Relaxed point defects in TaHf2N3O2 (Cmcm)

Each is one defect in a periodic cell, named by the atoms that it adds and removes. Nearby atoms may have rearranged, and its site needn't be the most stable one. Unless it was free, the lattice is the bulk crystal's, which may come from another functional.

N in place of one Hf atom (Hf19N31O20Ta10, charge +1), loosely relaxed in r2SCAN:
80
Lattice="0 0 -10.2725 0 10.3469 0 10.1368 5.1735 0" pbc="T T T"
N 0.01 3.05 -9.577
Hf 1.974 3.686 -9.561
Hf 6.072 3.657 -9.599
Hf 4.066 8.82 -9.596
Hf 8.172 8.835 -9.637
Hf 10.099 13.98 -9.637
N 4.019 3.097 -9.425
N 2.024 8.319 -9.423
N 6.133 8.256 -9.428
N 8.079 13.439 -9.418
O 10.109 5.671 -9.227
O 6.1 5.628 -9.049
O 1.972 5.651 -9.035
O 4.051 10.809 -9.037
O 8.119 10.785 -9.039
Ta 0.005 1.847 -7.799
N 1.914 2.631 -7.66
Ta 1.955 7.227 -7.699
Ta 6.02 7.199 -7.699
N 4.073 7.682 -7.704
Ta 8.167 12.332 -7.687
Ta 4.117 12.363 -7.712
N 6.044 12.848 -7.685
N 10.118 12.826 -7.713
N 8.281 7.759 -7.626
O 0.049 0.34 -6.678
O 6.041 5.626 -6.368
O 2.007 5.655 -6.379
O 4.022 10.824 -6.351
O 8.173 10.763 -6.353
N 2 8.297 -5.968
N 6.063 8.293 -5.987
N 8.104 13.447 -5.963
N 4.037 3.108 -5.939
Hf 2.099 3.729 -5.88
Hf 6.098 3.665 -5.802
Hf 4.022 8.843 -5.802
Hf 8.073 8.752 -5.739
Hf 10.118 14.126 -5.717
N 0.073 2.989 -5.342
Hf 6.034 6.644 -4.475
Hf 2.012 6.669 -4.463
Hf 4.074 11.842 -4.475
Hf 8.114 11.808 -4.498
N 1.873 2.093 -4.274
N 7.958 7.239 -4.282
N 4.023 7.264 -4.315
N 10.124 12.309 -4.306
N 6.055 12.354 -4.32
N 0.58 2.497 -4.221
O 2.126 4.706 -3.93
O 6.066 4.668 -3.912
O 4.014 9.893 -3.903
O 8.008 9.874 -3.903
O 10.132 14.939 -3.887
N 0.104 2.697 -2.979
Ta 7.917 8.286 -2.679
N 4.054 2.62 -2.6
N 2.01 7.767 -2.556
Ta 3.995 8.328 -2.564
N 8.088 12.947 -2.576
Ta 6.162 13.477 -2.568
Ta 10.131 13.486 -2.648
Ta 2.225 3.259 -2.466
N 5.992 7.825 -2.54
O 2.102 4.744 -1.197
O 6.076 4.683 -1.223
O 0.015 9.834 -1.232
O 4.023 9.876 -1.209
O 8.125 9.859 -1.215
N 8.146 7.202 -0.953
N 2.021 2.088 -0.877
Hf 0.003 1.452 -0.805
N 4.052 7.237 -0.795
N 6.058 12.394 -0.831
N 10.115 12.39 -0.784
Hf 6.09 6.663 -0.663
Hf 8.115 11.804 -0.665
Hf 2.007 6.713 -0.643
Hf 4.053 11.826 -0.645

N in place of one Hf atom (Hf19N31O20Ta10, charge -1), loosely relaxed in r2SCAN:
80
Lattice="0 0 -10.2725 0 10.3469 0 10.1368 5.1735 0" pbc="T T T"
Hf 6.073 3.661 -9.584
Hf 4.057 8.829 -9.583
Hf 8.139 8.832 -9.644
Hf 10.104 14.02 -9.61
N -0.001 3.098 -9.496
Hf 1.993 3.672 -9.533
N 6.092 8.271 -9.473
N 4.046 3.102 -9.447
N 2.012 8.312 -9.437
N 8.088 13.447 -9.435
O 10.122 5.659 -9.192
O 6.066 5.635 -9.062
O 1.994 5.651 -9.022
O 4.071 10.811 -9.033
O 8.102 10.794 -9.039
N 2.049 2.543 -7.71
Ta 1.993 7.226 -7.686
Ta 6.105 7.2 -7.705
N 4.031 7.741 -7.711
N 8.083 7.663 -7.73
Ta 4.051 12.373 -7.684
Ta 8.148 12.368 -7.684
N 6.055 12.915 -7.685
N 10.116 12.854 -7.703
Ta 10.116 7.195 -7.633
O 0.02 0.392 -6.644
O 6.032 5.625 -6.375
O 2.074 5.652 -6.368
O 8.04 10.809 -6.364
O 4.047 10.813 -6.348
N 10.129 8.489 -6.16
N 6.058 8.276 -5.987
N 4.01 3.084 -5.906
N 1.995 8.298 -5.946
N 8.101 13.47 -5.947
Hf 1.95 3.698 -5.843
Hf 6.064 3.658 -5.807
Hf 4.035 8.831 -5.818
Hf 8.134 8.788 -5.791
Hf 10.113 14.165 -5.745
Hf 2.009 6.669 -4.479
Hf 6.069 6.664 -4.49
Hf 4.047 11.84 -4.467
Hf 8.109 11.816 -4.503
N 4.039 7.243 -4.31
N 8.016 7.263 -4.314
N 10.124 12.286 -4.304
N 6.051 12.361 -4.309
N 1.89 2.072 -4.211
N 0.566 1.943 -3.943
O 2.042 4.694 -3.924
O 6.08 4.682 -3.907
O 4.005 9.88 -3.902
O 8.101 9.863 -3.919
O 10.123 14.9 -3.885
N 0.22 2.564 -2.838
Ta 7.974 8.264 -2.687
N 4.079 2.625 -2.572
N 2.018 7.77 -2.561
N 6.036 7.831 -2.557
Ta 4.001 8.315 -2.568
N 8.091 12.94 -2.576
Ta 6.161 13.481 -2.565
Ta 10.129 13.467 -2.642
Ta 2.249 3.29 -2.436
O 6.084 4.69 -1.229
O 2.114 4.766 -1.18
O 0.015 9.836 -1.245
O 4.021 9.876 -1.219
O 8.14 9.86 -1.23
N 8.147 7.203 -0.925
N 2.033 2.093 -0.85
N 4.052 7.233 -0.815
N 6.075 12.391 -0.825
N 10.118 12.384 -0.787
Hf 0.004 1.439 -0.687
Hf 6.088 6.674 -0.669
Hf 8.123 11.809 -0.657
Hf 2.001 6.73 -0.627
Hf 4.07 11.829 -0.632

N in place of one Hf atom (Hf19N31O20Ta10, charge -3), loosely relaxed in r2SCAN:
80
Lattice="0 0 -10.2725 0 10.3469 0 10.1368 5.1735 0" pbc="T T T"
Hf 1.988 3.662 -9.562
Hf 6.055 3.669 -9.571
Hf 4.018 8.842 -9.583
Hf 8.099 8.845 -9.621
Hf 10.112 14.047 -9.606
N 4.042 3.113 -9.451
N 10.106 8.305 -9.458
N 1.994 8.298 -9.428
N 6.053 8.292 -9.447
N 8.088 13.475 -9.43
O 0.007 0.497 -9.165
O 2.002 5.648 -9.025
O 6.048 5.644 -9.045
O 4.026 10.826 -9.049
O 8.089 10.822 -9.023
N 2.043 2.533 -7.739
Ta 1.982 7.19 -7.678
Ta 6.091 7.213 -7.695
N 4.014 7.733 -7.702
N 8.059 7.693 -7.714
Ta 4.009 12.375 -7.692
Ta 8.151 12.391 -7.682
N 10.112 12.858 -7.695
N 6.054 12.953 -7.683
Ta 10.116 7.22 -7.629
O 10.02 5.575 -6.644
O 2.044 5.611 -6.364
O 6.03 5.639 -6.363
O 4.195 10.79 -6.39
O 8.053 10.828 -6.352
N 10.109 8.485 -6.129
N 1.99 8.302 -5.951
N 6.052 8.278 -5.967
N 4.018 3.054 -5.876
N 8.108 13.498 -5.944
Hf 6.069 3.68 -5.824
Hf 4.03 8.832 -5.822
Hf 8.124 8.799 -5.765
Hf 1.928 3.586 -5.693
Hf 10.121 14.19 -5.727
N 1.867 1.341 -5.131
Hf 2.012 6.666 -4.489
Hf 8.142 11.84 -4.487
Hf 6.082 6.686 -4.445
Hf 4.236 11.803 -4.449
N 4.031 7.233 -4.319
N 8.036 7.292 -4.284
N 10.134 12.326 -4.304
N 6.124 12.38 -4.329
N 1.797 1.908 -4.055
O 2.06 4.724 -3.899
O 6.069 4.69 -3.903
O 4.093 9.853 -3.902
O 8.07 9.896 -3.903
O 10.1 14.94 -3.869
N 4.054 2.55 -2.637
N 2.008 7.77 -2.56
Ta 4.031 8.298 -2.56
Ta 8.111 8.299 -2.64
N 8.078 12.952 -2.564
Ta 10.125 13.492 -2.622
Ta 6.082 3.147 -2.547
Ta 1.85 3.217 -2.51
N 6.009 7.779 -2.542
N 10.115 8.099 -2.434
O 2.055 4.729 -1.178
O 6.048 4.705 -1.23
O 4.015 9.876 -1.224
O 8.006 9.895 -1.196
O 10.115 15.033 -1.233
N 2.013 2.061 -0.789
N 4.021 7.237 -0.79
N 8.081 7.218 -0.844
N 6.057 12.425 -0.814
N 10.107 12.392 -0.786
Hf 6.064 6.689 -0.671
Hf 10.117 6.677 -0.692
Hf 8.101 11.846 -0.658
Hf 4.012 11.862 -0.694
Hf 1.987 6.689 -0.649

N in place of one Hf atom (Hf19N31O20Ta10, charge -5), loosely relaxed in r2SCAN:
80
Lattice="0 0 -10.2725 0 10.3469 0 10.1368 5.1735 0" pbc="T T T"
Hf 1.984 3.634 -9.607
Hf 6.084 3.646 -9.554
Hf 4.035 8.819 -9.555
Hf 8.135 8.807 -9.608
Hf 10.128 14.018 -9.572
N 10.13 8.272 -9.537
N 4.05 3.099 -9.432
N 2.012 8.281 -9.398
N 6.073 8.274 -9.427
N 8.112 13.454 -9.397
O 0.002 0.495 -9.156
O 2.017 5.609 -8.998
O 6.033 5.623 -9.025
O 4.091 10.797 -9.024
O 8.106 10.783 -8.999
Ta 0.002 1.987 -7.663
N 2.053 2.43 -7.721
Ta 6.116 7.202 -7.668
N 8.076 7.594 -7.72
N 4.035 7.746 -7.673
Ta 4.024 12.374 -7.67
N 10.131 12.791 -7.665
N 6.087 12.921 -7.672
Ta 2.002 7.175 -7.638
Ta 8.136 12.349 -7.636
O 10.134 5.444 -6.677
N 10.131 9.112 -6.728
O 6.044 5.633 -6.337
O 2.224 5.659 -6.321
O 4.08 10.808 -6.335
O 7.913 10.833 -6.323
N 4.032 3.122 -5.956
N 6.092 8.295 -5.958
N 2.01 8.3 -5.921
N 8.114 13.474 -5.922
Hf 1.899 3.596 -5.769
Hf 6.064 3.66 -5.79
N 10.131 7.924 -5.787
Hf 4.056 8.834 -5.791
Hf 8.226 8.768 -5.77
Hf 10.129 14.142 -5.715
Hf 2.022 6.65 -4.461
Hf 8.104 11.823 -4.46
Hf 6.086 6.688 -4.424
Hf 4.037 11.862 -4.422
N 4.037 7.245 -4.302
N 10.13 12.272 -4.286
N 6.086 12.417 -4.302
N 2.116 2.079 -4.24
N 8.009 7.248 -4.242
O 1.953 4.69 -3.911
O 6.063 4.696 -3.876
O 4.057 9.87 -3.875
O 8.163 9.861 -3.911
O 10.126 14.896 -3.842
Ta 1.921 3.089 -2.625
Ta 8.188 8.261 -2.627
Ta 10.124 13.442 -2.607
N 4.131 2.604 -2.512
Ta 6.066 3.125 -2.539
N 2.014 7.722 -2.534
N 5.99 7.775 -2.515
Ta 4.046 8.3 -2.54
N 8.106 12.892 -2.534
N 10.127 8.028 -2.412
O 2.099 4.695 -1.178
O 6.083 4.691 -1.2
O 4.039 9.866 -1.2
O 8.022 9.867 -1.177
O 10.123 14.985 -1.202
N 2.039 2.002 -0.838
N 4.026 7.226 -0.762
N 8.081 7.177 -0.834
N 6.1 12.398 -0.763
Hf 6.069 6.674 -0.656
Hf 10.13 6.658 -0.731
Hf 4.058 11.85 -0.658
N 10.131 12.362 -0.741
Hf 2.004 6.642 -0.63
Hf 8.122 11.814 -0.628

N in place of one Hf atom (Hf19N31O20Ta10, charge -2, atomic moments summing to 0.7 μB), loosely relaxed in r2SCAN:
80
Lattice="0 0 -10.2725 0 10.3469 0 10.1368 5.1735 0" pbc="T T T"
Hf 1.988 3.672 -9.55
Hf 6.05 3.678 -9.575
Hf 4.035 8.849 -9.587
Hf 8.104 8.853 -9.626
Hf 10.099 14.056 -9.61
N 4.037 3.114 -9.453
N 10.111 8.307 -9.454
N 1.995 8.322 -9.433
N 6.063 8.295 -9.442
N 8.08 13.478 -9.426
O 0.021 0.506 -9.162
O 4.04 10.83 -9.051
O 6.045 5.649 -9.044
O 2.005 5.663 -9.027
O 8.091 10.826 -9.023
N 2.052 2.555 -7.719
Ta 1.987 7.237 -7.702
Ta 6.091 7.216 -7.692
N 4.019 7.742 -7.704
N 8.071 7.687 -7.706
Ta 4.04 12.363 -7.696
Ta 8.154 12.387 -7.684
N 6.044 12.945 -7.681
N 10.11 12.868 -7.699
Ta 10.087 7.206 -7.633
O 10.018 5.56 -6.648
O 2.052 5.638 -6.392
O 6.027 5.64 -6.364
O 4.147 10.787 -6.384
O 8.071 10.821 -6.352
N 0.003 3.288 -6.113
N 6.062 8.28 -5.964
N 4.004 3.049 -5.869
Hf 1.958 3.724 -5.871
N 1.991 8.288 -5.939
N 8.102 13.49 -5.945
Hf 6.072 3.686 -5.82
Hf 4.034 8.823 -5.812
Hf 8.14 8.792 -5.755
Hf 10.112 14.173 -5.732
N 1.775 1.219 -5.035
Hf 2.015 6.66 -4.456
Hf 8.146 11.831 -4.49
Hf 6.09 6.684 -4.445
Hf 4.255 11.818 -4.45
N 4.036 7.225 -4.313
N 8.045 7.286 -4.279
N 10.135 12.312 -4.297
N 6.13 12.377 -4.327
N 1.741 1.806 -4.016
O 2.063 4.649 -3.963
O 6.072 4.687 -3.906
O 4.078 9.857 -3.905
O 8.076 9.89 -3.901
O 10.104 14.934 -3.875
N 4.034 2.541 -2.642
N 2.01 7.758 -2.562
Ta 4.041 8.303 -2.563
Ta 8.107 8.298 -2.64
N 8.076 12.96 -2.565
Ta 10.116 13.494 -2.625
Ta 1.853 3.233 -2.451
Ta 6.092 3.15 -2.545
N 6.014 7.787 -2.542
N 10.125 8.102 -2.424
O 2.044 4.744 -1.193
O 6.042 4.705 -1.23
O 4.018 9.881 -1.225
O 8.013 9.896 -1.194
O 10.111 15.04 -1.235
N 2.012 2.075 -0.797
N 4.024 7.246 -0.788
N 8.082 7.22 -0.842
N 6.056 12.427 -0.817
N 10.106 12.403 -0.784
Hf 6.065 6.689 -0.668
Hf 10.101 6.677 -0.689
Hf 8.101 11.847 -0.655
Hf 4.027 11.861 -0.697
Hf 1.987 6.712 -0.645

N in place of one Hf atom (Hf19N31O20Ta10, charge -4, atomic moments summing to 0.7 μB), loosely relaxed in r2SCAN:
80
Lattice="0 0 -10.2725 0 10.3469 0 10.1368 5.1735 0" pbc="T T T"
Hf 1.991 3.654 -9.583
Hf 6.061 3.667 -9.571
Hf 4.016 8.84 -9.581
Hf 8.096 8.835 -9.615
Hf 10.115 14.043 -9.609
N 10.104 8.296 -9.458
N 4.047 3.114 -9.446
N 1.994 8.293 -9.429
N 6.049 8.29 -9.444
N 8.094 13.474 -9.422
O 0.042 0.493 -9.172
O 4.02 10.82 -9.051
O 2 5.642 -9.029
O 6.041 5.643 -9.037
O 8.097 10.816 -9.016
N 2.04 2.531 -7.759
Ta 1.982 7.193 -7.673
Ta 6.094 7.209 -7.688
N 4.012 7.743 -7.697
N 8.052 7.687 -7.716
Ta 4.024 12.375 -7.669
Ta 8.144 12.387 -7.671
N 6.063 12.949 -7.682
N 10.113 12.855 -7.691
Ta 10.126 7.208 -7.631
O 9.949 5.554 -6.669
O 2.045 5.622 -6.371
O 6.033 5.639 -6.355
O 4.289 10.795 -6.411
O 8.039 10.825 -6.348
N 10.1 8.49 -6.151
N 1.989 8.317 -5.953
N 6.052 8.279 -5.964
N 4.019 3.092 -5.907
N 8.103 13.49 -5.938
Hf 6.056 3.667 -5.8
Hf 8.122 8.794 -5.755
Hf 4.037 8.857 -5.825
Hf 1.919 3.567 -5.712
Hf 10.111 14.19 -5.729
N 1.976 1.357 -5.216
Hf 2.007 6.671 -4.494
Hf 8.104 11.844 -4.475
Hf 6.082 6.694 -4.44
Hf 4.069 11.825 -4.412
N 4.027 7.244 -4.325
N 8.033 7.295 -4.278
N 10.121 12.314 -4.312
N 6.075 12.396 -4.32
N 1.889 1.971 -4.094
O 2.048 4.721 -3.913
O 6.071 4.7 -3.894
O 4.069 9.864 -3.893
O 8.071 9.896 -3.9
O 10.104 14.933 -3.87
N 4.096 2.609 -2.565
Ta 6.057 3.141 -2.553
Ta 1.882 3.186 -2.559
N 2.003 7.752 -2.563
Ta 4.032 8.298 -2.559
Ta 8.155 8.3 -2.623
N 8.088 12.925 -2.561
Ta 10.112 13.476 -2.629
N 5.994 7.771 -2.539
N 10.104 8.119 -2.382
O 2.066 4.721 -1.193
O 6.057 4.707 -1.218
O 4.022 9.877 -1.224
O 7.992 9.89 -1.187
O 10.1 15.026 -1.238
N 2.018 2.049 -0.807
N 4.014 7.237 -0.787
N 8.073 7.207 -0.833
N 6.073 12.417 -0.792
N 10.112 12.389 -0.782
Hf 1.986 6.674 -0.654
Hf 6.058 6.687 -0.674
Hf 10.12 6.678 -0.703
Hf 8.101 11.841 -0.654
Hf 4.028 11.867 -0.672

N in place of one Hf atom (Hf19N31O20Ta10, charge +2, atomic moments summing to 0.8 μB), loosely relaxed in r2SCAN:
80
Lattice="0 0 -10.2725 0 10.3469 0 10.1368 5.1735 0" pbc="T T T"
N 0.007 3.053 -9.559
Hf 1.974 3.69 -9.564
Hf 6.071 3.658 -9.598
Hf 4.081 8.822 -9.587
Hf 8.175 8.85 -9.618
Hf 10.111 13.981 -9.63
N 4.016 3.093 -9.425
N 2.039 8.309 -9.431
N 6.143 8.253 -9.438
N 8.085 13.451 -9.421
O 0.007 0.498 -9.216
O 6.114 5.634 -9.049
O 1.987 5.652 -9.037
O 4.054 10.808 -9.038
O 8.116 10.797 -9.04
Ta 0.011 1.845 -7.787
N 1.912 2.623 -7.655
Ta 1.959 7.225 -7.701
Ta 6.061 7.192 -7.704
N 4.096 7.706 -7.696
Ta 8.163 12.348 -7.69
Ta 4.111 12.359 -7.713
N 10.128 12.827 -7.715
N 6.043 12.85 -7.688
N 8.252 7.752 -7.626
O 0.032 0.338 -6.676
O 2.008 5.649 -6.38
O 6.049 5.624 -6.373
O 8.172 10.78 -6.358
O 4.025 10.82 -6.349
N 2.003 8.293 -5.964
N 8.102 13.45 -5.963
N 4.025 3.105 -5.933
Hf 2.09 3.723 -5.877
N 6.08 8.278 -5.948
Hf 6.093 3.661 -5.808
Hf 4.019 8.838 -5.817
Hf 8.072 8.793 -5.769
Hf 10.12 14.122 -5.721
N 0.034 2.933 -5.362
Hf 5.981 6.622 -4.478
Hf 1.997 6.662 -4.47
Hf 4.085 11.828 -4.478
Hf 8.114 11.817 -4.494
N 1.842 2.101 -4.258
N 4.015 7.239 -4.319
N 7.958 7.25 -4.282
N 10.12 12.319 -4.302
N 6.052 12.354 -4.314
N 0.539 2.461 -4.228
O 2.074 4.697 -3.931
O 6.057 4.663 -3.916
O 4.017 9.882 -3.905
O 8.028 9.875 -3.905
O 10.121 14.948 -3.89
N 0.03 2.641 -2.998
N 4.049 2.636 -2.605
N 2.018 7.786 -2.562
N 6.031 7.807 -2.585
Ta 3.975 8.327 -2.565
Ta 7.947 8.334 -2.617
N 8.09 12.959 -2.574
Ta 6.165 13.481 -2.562
Ta 10.124 13.5 -2.648
Ta 2.232 3.26 -2.468
O 2.101 4.744 -1.197
O 6.087 4.686 -1.222
O 0.003 9.836 -1.226
O 4.034 9.872 -1.215
O 8.133 9.873 -1.211
N 2.018 2.087 -0.887
N 8.159 7.218 -0.943
Hf 0.016 1.444 -0.787
N 4.079 7.238 -0.822
N 6.056 12.396 -0.83
N 10.127 12.39 -0.788
Hf 6.11 6.661 -0.665
Hf 8.12 11.826 -0.658
Hf 2.015 6.716 -0.644
Hf 4.054 11.819 -0.643

N in place of one Ta atom (Hf20N31O20Ta9, charge +2), loosely relaxed in r2SCAN:
80
Lattice="0 0 -10.2725 0 10.3469 0 10.1368 5.1735 0" pbc="T T T"
Hf 2.113 3.774 -9.735
Hf 6.094 3.69 -9.618
Hf 0.004 8.831 -9.593
Hf 4.045 8.837 -9.591
Hf 8.092 8.802 -9.536
N 4.018 3.124 -9.371
N 2.022 8.3 -9.431
N 6.083 8.303 -9.45
N 8.102 13.491 -9.409
N 0.118 2.927 -9.328
O 1.993 5.655 -9.056
O 6.07 5.652 -9.053
O 4.07 10.802 -9.084
O 0.49 0.738 -8.999
O 8.168 10.8 -9.033
N 0.774 2.004 -8.59
N 1.752 2.327 -7.848
Ta 2.012 7.195 -7.667
Ta 6.055 7.195 -7.673
N 0.003 7.715 -7.688
N 4.029 7.715 -7.701
N 7.983 7.849 -7.687
Ta 4.266 12.295 -7.714
Ta 8.182 12.348 -7.681
N 6.109 12.795 -7.718
O 2.017 5.647 -6.372
O 6.057 5.634 -6.356
O 4.104 10.776 -6.369
O 8.093 10.82 -6.346
O 10.092 5.555 -6.24
N 3.985 3.076 -6.088
N 8.072 13.45 -5.96
N 2.002 8.269 -5.933
N 6.028 8.259 -5.929
Hf 8.114 8.833 -5.853
Hf 1.945 3.684 -5.806
Hf 6.063 3.671 -5.796
N 10.119 8.406 -5.831
Hf 4.025 8.825 -5.79
Hf 10.102 14.04 -5.775
Hf 10.096 6.647 -4.608
Hf 6.077 6.664 -4.453
Hf 4.026 11.818 -4.5
Hf 8.067 11.82 -4.459
Hf 2.007 6.671 -4.444
N 2.013 2.049 -4.338
N 4.031 7.221 -4.288
N 8.078 7.217 -4.299
N 6.043 12.409 -4.328
N 10.106 12.364 -4.265
O 2.033 4.679 -3.961
O 6.037 4.68 -3.916
O 4.017 9.87 -3.907
O 8.036 9.874 -3.884
O 10.099 15.033 -3.781
N 4.045 2.607 -2.588
Ta 2.027 3.134 -2.634
Ta 6.045 3.139 -2.574
N 2.002 7.789 -2.55
N 6.067 7.803 -2.554
N 10.123 7.835 -2.59
Ta 4.037 8.321 -2.568
Ta 8.086 8.346 -2.593
Ta 10.072 13.483 -2.595
N 8.078 12.944 -2.544
O 2.061 4.746 -1.263
O 6.062 4.697 -1.227
O 4.016 9.874 -1.236
O 8.147 9.873 -1.197
O 10.075 15.062 -1.109
N 2.023 2.106 -0.863
Hf 10.121 6.675 -0.846
N 4.056 7.243 -0.808
N 8.121 7.239 -0.801
N 6.052 12.412 -0.796
Hf 2.019 6.727 -0.674
Hf 6.094 6.671 -0.674
Hf 4.035 11.821 -0.694
N 10.117 12.456 -0.74
Hf 8.087 11.83 -0.645

N in place of one Ta atom (Hf20N31O20Ta9, charge +4), loosely relaxed in r2SCAN:
80
Lattice="0 0 -10.2725 0 10.3469 0 10.1368 5.1735 0" pbc="T T T"
Hf 2.197 3.763 -9.705
Hf 8.013 8.883 -9.732
Hf 6.137 3.655 -9.622
Hf 4.045 8.834 -9.617
Hf 0.019 8.906 -9.586
N 2.047 8.292 -9.434
N 8.126 13.437 -9.427
N 4.066 3.074 -9.305
N 0.009 3.236 -9.318
N 6.108 8.265 -9.343
O 0.038 0.452 -9.155
O 6.035 5.61 -9.036
O 2.011 5.659 -9.045
O 4.145 10.78 -9.047
O 8.17 10.779 -9.032
N 0.337 3.051 -8.104
N 8.21 7.551 -7.786
Ta 5.841 7.108 -7.694
Ta 1.974 7.195 -7.694
N 4.013 7.638 -7.686
N 0.027 7.739 -7.693
Ta 4.414 12.248 -7.702
Ta 8.257 12.322 -7.697
N 6.203 12.755 -7.691
N 1.461 3.115 -7.572
N 9.149 7.854 -7.107
O 6.08 5.628 -6.329
O 2.012 5.671 -6.333
O 4.102 10.796 -6.334
O 8.274 10.769 -6.342
O 0.007 0.497 -6.183
N 4.1 3.099 -6.068
N 2.028 8.297 -5.952
N 6.056 8.295 -6.007
N 8.132 13.433 -5.959
Hf 6.158 3.667 -5.758
Hf 0.014 8.916 -5.806
Hf 4.007 8.85 -5.757
Hf 2.276 3.769 -5.712
Hf 7.877 8.93 -5.61
Hf 0.017 1.319 -4.416
N 1.974 2.136 -4.401
Hf 6.083 6.628 -4.416
Hf 2.022 6.711 -4.442
N 8.174 7.278 -4.355
Hf 4.052 11.812 -4.428
Hf 8.137 11.882 -4.438
N 0.009 7.219 -4.289
N 4.086 7.226 -4.308
N 6.065 12.397 -4.321
O 2.081 4.724 -3.884
O 6.099 4.675 -3.892
O 4.038 9.864 -3.889
O 7.98 9.895 -3.854
O 0.032 9.819 -3.825
N 4.024 2.553 -2.569
Ta 1.969 3.147 -2.562
Ta 6.063 3.102 -2.553
N 6.129 7.726 -2.559
Ta 4.061 8.289 -2.55
N 8.09 12.952 -2.551
N 0.017 2.656 -2.548
N 2.064 7.798 -2.548
Ta 0.001 8.255 -2.534
Ta 8.149 8.285 -2.539
O 0.01 9.84 -1.272
O 2.117 4.718 -1.235
O 6.086 4.67 -1.21
O 4.064 9.854 -1.215
O 8.085 9.867 -1.232
N 2.021 2.097 -0.767
N 0.011 7.194 -0.813
N 4.096 7.228 -0.8
N 8.147 7.229 -0.792
N 6.064 12.397 -0.796
Hf 6.098 6.626 -0.675
Hf 2.04 6.708 -0.66
Hf 4.049 11.802 -0.681
Hf 8.127 11.865 -0.659
Hf 0.026 1.368 -0.604

N in place of one Ta atom (Hf20N31O20Ta9, charge -2), loosely relaxed in r2SCAN:
80
Lattice="0 0 -10.2725 0 10.3469 0 10.1368 5.1735 0" pbc="T T T"
N 10.118 8.46 -9.723
Hf 1.907 3.697 -9.607
Hf 6.071 3.666 -9.613
Hf 4.047 8.839 -9.615
Hf 8.144 8.815 -9.576
Hf 10.12 14.047 -9.621
N 2.014 8.279 -9.474
N 6.03 8.257 -9.523
N 4.021 3.101 -9.391
N 8.083 13.446 -9.44
O 0.034 0.387 -9.17
O 6.082 5.628 -9.06
O 8.087 10.808 -9.059
O 2.039 5.666 -9.037
O 4.072 10.812 -9.035
Ta 2.049 7.228 -7.722
Ta 6.117 7.22 -7.737
N -0.001 7.677 -7.708
N 4.027 7.783 -7.709
N 7.926 7.865 -7.731
Ta 8.188 12.347 -7.72
Ta 4.183 12.38 -7.71
N 6.073 12.82 -7.704
N 1.887 2.766 -7.612
N 0.588 2.539 -7.294
O 6.081 5.637 -6.362
O 4.025 10.825 -6.355
O 8.141 10.786 -6.381
O 2.078 5.678 -6.345
N 0.165 3.14 -6.177
O 10.125 5.545 -6.22
N 4.095 3.12 -5.964
N 2.015 8.293 -5.952
N 8.095 13.426 -5.981
N 6.056 8.298 -5.918
Hf 8.085 8.782 -5.906
Hf 6.115 3.678 -5.783
Hf 4.041 8.847 -5.816
Hf 10.123 14.015 -5.805
Hf 2.175 3.777 -5.681
Hf 0.011 1.381 -4.547
Hf 6.091 6.688 -4.475
Hf 8.109 11.8 -4.472
Hf 2.008 6.721 -4.447
N 8.15 7.218 -4.371
Hf 4.051 11.832 -4.444
N 2.024 2.077 -4.325
N 4.047 7.225 -4.315
N 6.077 12.384 -4.322
N 10.112 12.365 -4.306
O 2.052 4.748 -3.857
O 6.085 4.689 -3.91
O 8.139 9.845 -3.946
O 4.038 9.873 -3.905
O 10.132 15.013 -3.845
N 4.062 2.589 -2.569
N 0 2.673 -2.599
Ta 6.049 3.114 -2.561
N 2.014 7.802 -2.565
N 6.078 7.78 -2.598
Ta 4.051 8.297 -2.571
Ta 8.149 8.298 -2.577
N 8.077 12.924 -2.568
Ta 1.94 3.114 -2.53
Ta 10.09 13.452 -2.534
O 8.015 9.862 -1.278
O 10.072 14.99 -1.278
O 2.07 4.692 -1.23
O 6.042 4.675 -1.226
O 4.043 9.876 -1.232
N 4.036 7.215 -0.852
N 8.093 7.191 -0.866
N 2.026 2.025 -0.837
N 10.114 12.327 -0.834
N 6.06 12.397 -0.807
Hf 2.016 6.665 -0.682
Hf 6.083 6.678 -0.688
Hf 4.029 11.842 -0.659
Hf 8.087 11.801 -0.677
Hf 10.119 6.672 -0.519
